Relaxed crystal structures

MgGeO3 (R-3), relaxed in r2SCAN+rVV10:
{"group": "R-3", "cell": {"a": 4.934, "c": 13.701}, "sites": [["Mg", "6c", 0, 0, 0.3584], ["Ge", "6c", 0, 0, 0.1536], ["O", "18f", 0.3157, 0.0247, 0.2442]]}

Lu2Ge2O7 (Fd-3m), relaxed in r2SCAN+rVV10:
{"group": "Fd-3m", "origin": 2, "cell": {"a": 9.791}, "sites": [["Lu", "16d", 0.5, 0.5, 0.5], ["Ge", "16c", 0, 0, 0], ["O", "48f", 0.3283, 0.125, 0.125], ["O", "8b", 0.375, 0.375, 0.375]]}

AlGeTaO6 (P42nm), relaxed in r2SCAN+rVV10:
{"group": "P4_2nm", "cell": {"a": 4.508, "c": 8.771}, "sites": [["Ge", "2a", 0, 0, 0], ["Al", "2a", 0, 0, 0.3311], ["Ta", "2a", 0, 0, 0.6642], ["O", "4c", 0.2986, 0.2986, 0.9954], ["O", "4c", 0.3011, 0.3011, 0.3385], ["O", "4c", 0.3116, 0.3116, 0.6648]]}

Mg2GeO4 (Imma), relaxed in r2SCAN+rVV10:
{"group": "Imma", "cell": {"a": 5.806, "b": 11.74, "c": 8.356}, "sites": [["Mg", "4a", 0, 0, 0], ["Mg", "4e", 0, 0.25, 0.9779], ["Mg", "8g", 0.25, 0.1305, 0.25], ["Ge", "8h", 0, 0.117, 0.6189], ["O", "4e", 0, 0.25, 0.222], ["O", "4e", 0, 0.25, 0.7305], ["O", "8h", 0, 1.0001, 0.2498], ["O", "16j", 0.2489, 0.1231, 0.9974]]}

Ge2SiO6 (P42/mnm), relaxed in r2SCAN+rVV10:
{"group": "P4_2/mnm", "cell": {"a": 4.323, "c": 8.406}, "sites": [["Si", "2a", 0, 0, 0], ["Ge", "4e", 0, 0, 0.3336], ["O", "4f", 0.2969, 0.2969, 0], ["O", "8j", 0.3099, 0.3099, 0.3403]]}

ZnGeO3 (R-3), relaxed in r2SCAN+rVV10:
{"group": "R-3", "cell": {"a": 4.957, "c": 13.785}, "sites": [["Zn", "6c", 0, 0, 0.3672], ["Ge", "6c", 0, 0, 0.1561], ["O", "18f", 0.3181, 0.0281, 0.2432]]}

Nd2Ge2O7 (Fd-3m), relaxed in r2SCAN+rVV10:
{"group": "Fd-3m", "origin": 2, "cell": {"a": 10.139}, "sites": [["Nd", "16d", 0.5, 0.5, 0.5], ["Ge", "16c", 0, 0, 0], ["O", "48f", 0.3226, 0.125, 0.125], ["O", "8b", 0.375, 0.375, 0.375]]}

Sm2Ge2O7 (Fd-3m), relaxed in r2SCAN+rVV10:
{"group": "Fd-3m", "origin": 2, "cell": {"a": 10.039}, "sites": [["Sm", "16d", 0.5, 0.5, 0.5], ["Ge", "16c", 0, 0, 0], ["O", "48f", 0.3242, 0.125, 0.125], ["O", "8b", 0.375, 0.375, 0.375]]}

MgGa2GeO6 (R3), relaxed in r2SCAN:
{"group": "R3", "cell": {"a": 4.988, "c": 13.345}, "sites": [["Ge", "3a", 0, 0, 0.153], ["Ga", "3a", 0, 0, 0.3597], ["Ga", "3a", 0, 0, 0.6458], ["Mg", "3a", 0, 0, 0.8593], ["O", "9b", 0.283, -0.0167, 0.2515], ["O", "9b", 0.6754, -0.0178, 0.7523]]}

Tb2Ge2O7 (Fd-3m), relaxed in r2SCAN+rVV10:
{"group": "Fd-3m", "origin": 2, "cell": {"a": 9.92}, "sites": [["Tb", "16d", 0.5, 0.5, 0.5], ["Ge", "16c", 0, 0, 0], ["O", "48f", 0.3262, 0.125, 0.125], ["O", "8b", 0.375, 0.375, 0.375]]}

Tb2Ge2O7 (P41212), relaxed in r2SCAN+rVV10:
{"group": "P4_12_12", "cell": {"a": 6.813, "c": 12.421}, "sites": [["Tb", "8b", 0.8751, 0.352, 0.1355], ["Ge", "8b", 0.8999, 0.1537, 0.6201], ["O", "4a", 0.3019, 0.3019, 0], ["O", "8b", 0.076, 0.9699, 0.6243], ["O", "8b", 0.0626, 0.3382, 0.5716], ["O", "8b", 0.6854, 0.1435, 0.5449]]}

Tb2Ge2O7 (P1), relaxed in r2SCAN+rVV10:
{"group": "P1", "cell": {"a": 6.681, "b": 6.74, "c": 6.818, "alpha": 64.84, "beta": 86.69, "gamma": 87.13}, "sites": [["Tb", "1a", 0, 0, 0], ["Tb", "1a", 0.0593, 0.5047, 0.4917], ["Tb", "1a", 0.3019, 0.9742, 0.4955], ["Tb", "1a", 0.5803, 0.4267, 0.8427], ["Ge", "1a", 0.1134, 0.4697, 0.977], ["Ge", "1a", 0.4725, 0.8706, 0.0307], ["Ge", "1a", 0.562, 0.4298, 0.3477], ["Ge", "1a", 0.8057, 0.9901, 0.5016], ["O", "1a", 0.0217, 0.6138, 0.1235], ["O", "1a", 0.2557, 0.6009, 0.7296], ["O", "1a", 0.2553, 0.2265, 0.1084], ["O", "1a", 0.2866, 0.9577, 0.8469], ["O", "1a", 0.3389, 0.3188, 0.4785], ["O", "1a", 0.3702, 0.7737, 0.2963], ["O", "1a", 0.5671, 0.6023, 0.0664], ["O", "1a", 0.6173, 0.8186, 0.6521], ["O", "1a", 0.6633, 0.0552, 0.9572], ["O", "1a", 0.6685, 0.2036, 0.2955], ["O", "1a", 0.7158, 0.4807, 0.5122], ["O", "1a", 0.924, 0.3811, 0.8622], ["O", "1a", 0.9781, 0.8723, 0.372], ["O", "1a", 0.9794, 0.097, 0.6125]]}
